Relaxed surfaces of Pd5Fe2Pt2 (C2/m)

Miller indices refer to the conventional cell with roughly a = 11.9 Å, b = 4.0 Å, c = 8.2 Å, beta = 136.9°. A slab's termination, or an adsorbate's site, needn't be the most stable one. Unless it was free, the lattice is the bulk crystal's, which may come from another functional.

A (310) slab (10 Fe, 25 Pd and 10 Pt atoms, net moment 47.9 μB), relaxed in r2SCAN:
45
Lattice="8.1439 0 0 3.8164 7.181 0 0 0 23.3603" pbc="T T F"
Pd 5.423 -0.001 7.189
Pd 8.129 0.026 7.153
Pd 9.418 2.427 7.198
Pt 7.864 4.693 7.225
Pd 2.6 4.812 7.225
Pd 6.524 7.15 7.214
Pt 4.161 2.565 7.262
Fe 5.294 4.865 7.26
Fe 6.752 2.347 7.352
Fe 10.53 6.396 9.319
Pd 5.277 1.505 9.443
Pd 7.99 1.514 9.441
Pd 6.481 3.917 9.417
Pt 4.988 6.215 9.386
Pd 2.574 1.519 9.475
Fe 3.806 3.837 9.464
Pt 9.377 4.04 9.487
Pd 7.856 6.317 9.534
Pt 6.477 0.541 11.617
Pd 3.621 5.443 11.59
Fe 3.848 0.723 11.658
Pd 5.097 3.045 11.657
Pd 2.398 3.054 11.68
Pd 7.843 3.062 11.703
Fe 9.091 5.384 11.702
Pt 6.463 5.567 11.743
Pd 1.175 0.664 11.77
Pd 8.9 6.971 13.826
Pt 3.563 2.068 13.873
Pd 6.458 2.19 13.943
Fe 9.134 2.271 13.896
Pd 4.95 4.593 13.919
Pd 7.662 4.603 13.917
Pd 10.366 4.588 13.886
Fe 6.226 6.892 14.042
Pt 11.768 7.074 13.974
Fe 6.188 3.76 16.008
Fe 7.646 1.242 16.1
Pd 2.195 1.295 16.135
Pt 5.075 1.415 16.135
Pt 8.779 3.543 16.098
Pd 10.232 6.139 16.147
Pd 3.521 3.681 16.162
Pd 4.811 6.082 16.207
Pd 7.517 6.108 16.171

A (31-3) slab (10 Fe, 25 Pd and 10 Pt atoms, net moment 47.3 μB), relaxed in r2SCAN:
45
Lattice="8.1439 0 0 -3.8524 7.2025 0 0 0 23.463" pbc="T T F"
Pd 5.368 0.046 7.25
Pd 8.051 0.013 7.219
Pd 0.182 4.748 7.229
Pd 2.627 0.043 7.301
Pt 6.844 2.426 7.34
Pd 3.981 2.486 7.253
Pt 5.485 4.814 7.292
Fe 1.274 2.389 7.429
Fe 2.89 4.883 7.434
Fe 6.668 0.802 9.372
Fe -0.002 3.311 9.442
Pt 2.619 3.264 9.435
Pd 1.204 0.891 9.493
Pd -1.284 5.663 9.548
Pd 1.405 5.668 9.456
Pd 4.117 5.704 9.53
Pt 4.058 0.859 9.629
Pd 5.452 3.205 9.556
Pt -0.269 1.736 11.568
Pd -1.454 4.129 11.732
Pd 1.246 4.131 11.681
Fe -0.033 6.462 11.7
Pd 2.631 6.599 11.675
Pd 2.604 1.659 11.788
Fe 5.268 1.796 11.763
Pd 3.989 4.128 11.782
Pt -2.64 6.522 11.895
Pt 5.029 0.197 13.834
Pd 1.118 2.554 13.933
Pd 6.519 2.595 13.915
Pd -0.217 5.053 13.907
Pd 7.883 0.164 13.97
Pd 3.83 2.59 14.007
Fe 5.237 4.947 14.021
Pt 2.616 4.995 14.028
Fe 2.419 0.254 14.091
Fe 2.345 3.375 16.029
Fe 3.961 5.869 16.034
Pt -1.609 5.832 16.123
Pd 1.036 1.043 16.244
Pd 3.719 1.01 16.213
Pd 6.46 1.013 16.162
Pt -0.25 3.445 16.171
Pd 5.053 3.51 16.234
Pd 1.254 5.773 16.21

A (001) slab (4 Fe, 10 Pd and 4 Pt atoms, net moment 18.8 μB), relaxed in r2SCAN:
18
Lattice="3.9495 0 0 1.9747 5.9327 0 0 0 23.563" pbc="T T F"
Pd 3.95 5.874 7.136
Pd 3.95 2.009 7.204
Pt 1.975 3.861 7.366
Pd 3.95 0.026 8.984
Fe 1.975 1.85 8.953
Fe 3.95 4.04 8.98
Pt 3.949 2.059 10.715
Pd 1.975 0.007 10.84
Pd 1.975 3.931 10.781
Pd 3.949 0.018 12.723
Pd 1.975 2.026 12.782
Pt 3.95 3.899 12.848
Fe 3.949 1.918 14.583
Fe 1.975 4.107 14.61
Pd 3.949 5.931 14.579
Pt 1.974 2.097 16.197
Pd 3.949 0.084 16.427
Pd 3.949 3.948 16.359

A (20-1) slab (4 Fe, 10 Pd and 4 Pt atoms, net moment 18.7 μB), relaxed in r2SCAN with the first 6 atoms held:
18
Lattice="3.9495 0 0 1.9747 5.5881 0 0 0 24.2608" pbc="T T F"
Pt 1.975 1.701 11.029
Pd 3.949 3.781 11.068
Fe 1.975 5.581 11.188
Pd 3.949 1.821 13.083
Pd 1.975 3.714 13.073
Pd 3.949 5.562 13.078
Pd 1.975 5.576 7.135
Pd 1.975 1.856 7.246
Pd 3.949 3.716 7.239
Fe 3.949 5.569 8.983
Pd 3.949 1.757 9.17
Pt 1.975 3.856 9.201
Fe 1.975 5.525 14.943
Pd 1.975 1.797 15.079
Pt 3.949 3.832 15.171
Pt 3.949 1.553 16.922
Fe 1.975 0.026 17.014
Pd 1.975 3.808 17.048

A (310) slab (8 Fe, 20 Pd and 8 Pt atoms, net moment 36.1 μB), relaxed in RPBE:
36
Lattice="8.283 0 0 3.9522 7.2765 0 0 0 21.2239" pbc="T T F"
Pd 9.561 2.431 7.175
Pt 4.199 2.504 7.238
Pt 8.024 4.737 7.247
Pd 2.657 4.832 7.215
Pd 6.678 7.203 7.21
Pd 9.441 7.232 7.191
Pd 12.186 7.259 7.17
Fe 6.834 2.378 7.345
Fe 5.352 4.834 7.337
Fe 3.968 3.942 9.436
Pt 5.19 6.332 9.424
Fe 10.8 6.466 9.386
Pd 5.402 1.539 9.472
Pd 8.15 1.55 9.454
Pd 2.657 1.575 9.493
Pd 6.667 3.975 9.466
Pt 9.594 4.097 9.533
Pd 8.08 6.414 9.584
Pd 3.804 5.552 11.64
Pt 6.621 0.593 11.691
Pd 5.275 3.114 11.731
Pd 1.265 0.715 11.758
Fe 3.964 0.748 11.788
Pd 8.064 3.14 11.77
Pd 2.53 3.15 11.752
Fe 9.367 5.5 11.837
Pt 6.694 5.634 11.8
Fe 9.38 2.311 13.879
Fe 6.532 7.133 13.887
Pt 3.732 2.186 13.986
Pd 6.654 2.259 14.049
Pd 10.726 4.734 14.033
Pd 5.206 4.763 14.014
Pd 9.227 7.134 14.009
Pt 12.143 7.229 13.977
Pd 7.981 4.707 14.054

A (310) slab with O added as an adsorbate (8 Fe, 1 O, 20 Pd and 8 Pt atoms, net moment 35.5 μB), relaxed in RPBE with the first 18 atoms held:
37
Lattice="3.9522 7.2765 0 -8.283 0 0 0 0 21.2239" pbc="T T F"
Pd 1.278 2.431 5.925
Pd 1.158 7.232 5.941
Pd 3.903 7.259 5.92
Pt -4.084 2.504 5.988
Pt -0.259 4.737 5.997
Pd -5.626 4.832 5.965
Pd -1.605 7.203 5.96
Fe -1.449 2.378 6.095
Fe -2.931 4.834 6.087
Fe 2.517 6.466 8.136
Pd -2.881 1.539 8.222
Pd -0.133 1.55 8.204
Pd -5.626 1.575 8.243
Fe -4.315 3.942 8.186
Pd -1.617 3.975 8.216
Pt -3.093 6.332 8.174
Pt 1.311 4.097 8.283
Pd -0.203 6.414 8.334
Pt -1.665 0.584 10.417
Pd -4.48 5.542 10.369
Pd -7.013 0.72 10.547
Fe -4.317 0.754 10.513
Pd -5.75 3.143 10.495
Pd -3.002 3.108 10.495
Pd -0.213 3.134 10.531
Fe 1.068 5.487 10.575
Pt -1.589 5.655 10.578
Pt -4.402 2.249 12.716
Fe 1.045 2.281 12.744
Pd 0.924 7.094 12.721
Pt 3.748 7.157 12.681
Pd -1.616 2.238 12.788
Pd -0.325 4.684 12.818
Pd 2.413 4.726 12.756
Pd -3.09 4.75 12.757
Fe -1.831 7.069 12.767
O -5.932 1.374 13.828

A (310) slab with O added as an adsorbate (8 Fe, 1 O, 20 Pd and 8 Pt atoms, net moment 35.6 μB), relaxed in RPBE with the first 18 atoms held:
37
Lattice="3.9522 7.2765 0 -8.283 0 0 0 0 21.2239" pbc="T T F"
Pd 1.278 2.431 5.925
Pd 1.158 7.232 5.941
Pd 3.903 7.259 5.92
Pt -4.084 2.504 5.988
Pt -0.259 4.737 5.997
Pd -5.626 4.832 5.965
Pd -1.605 7.203 5.96
Fe -1.449 2.378 6.095
Fe -2.931 4.834 6.087
Fe 2.517 6.466 8.136
Pd -2.881 1.539 8.222
Pd -0.133 1.55 8.204
Pd -5.626 1.575 8.243
Fe -4.315 3.942 8.186
Pd -1.617 3.975 8.216
Pt -3.093 6.332 8.174
Pt 1.311 4.097 8.283
Pd -0.203 6.414 8.334
Pt -1.679 0.561 10.437
Pd -3.004 3.128 10.443
Pd -4.482 5.547 10.386
Fe -4.317 0.76 10.473
Pd -5.764 3.138 10.489
Pd -0.22 3.117 10.547
Pd -7.032 0.706 10.562
Fe 1.056 5.466 10.576
Pt -1.588 5.667 10.601
Pt -4.496 2.172 12.664
Pd 0.865 7.079 12.718
Pd -1.703 2.236 12.776
Fe 1.129 2.316 12.751
Pd -3.122 4.688 12.751
Pd -0.351 4.659 12.836
Pd 2.386 4.688 12.756
Fe -1.804 7.097 12.811
Pt 3.667 7.128 12.768
O -7.045 0.748 13.874
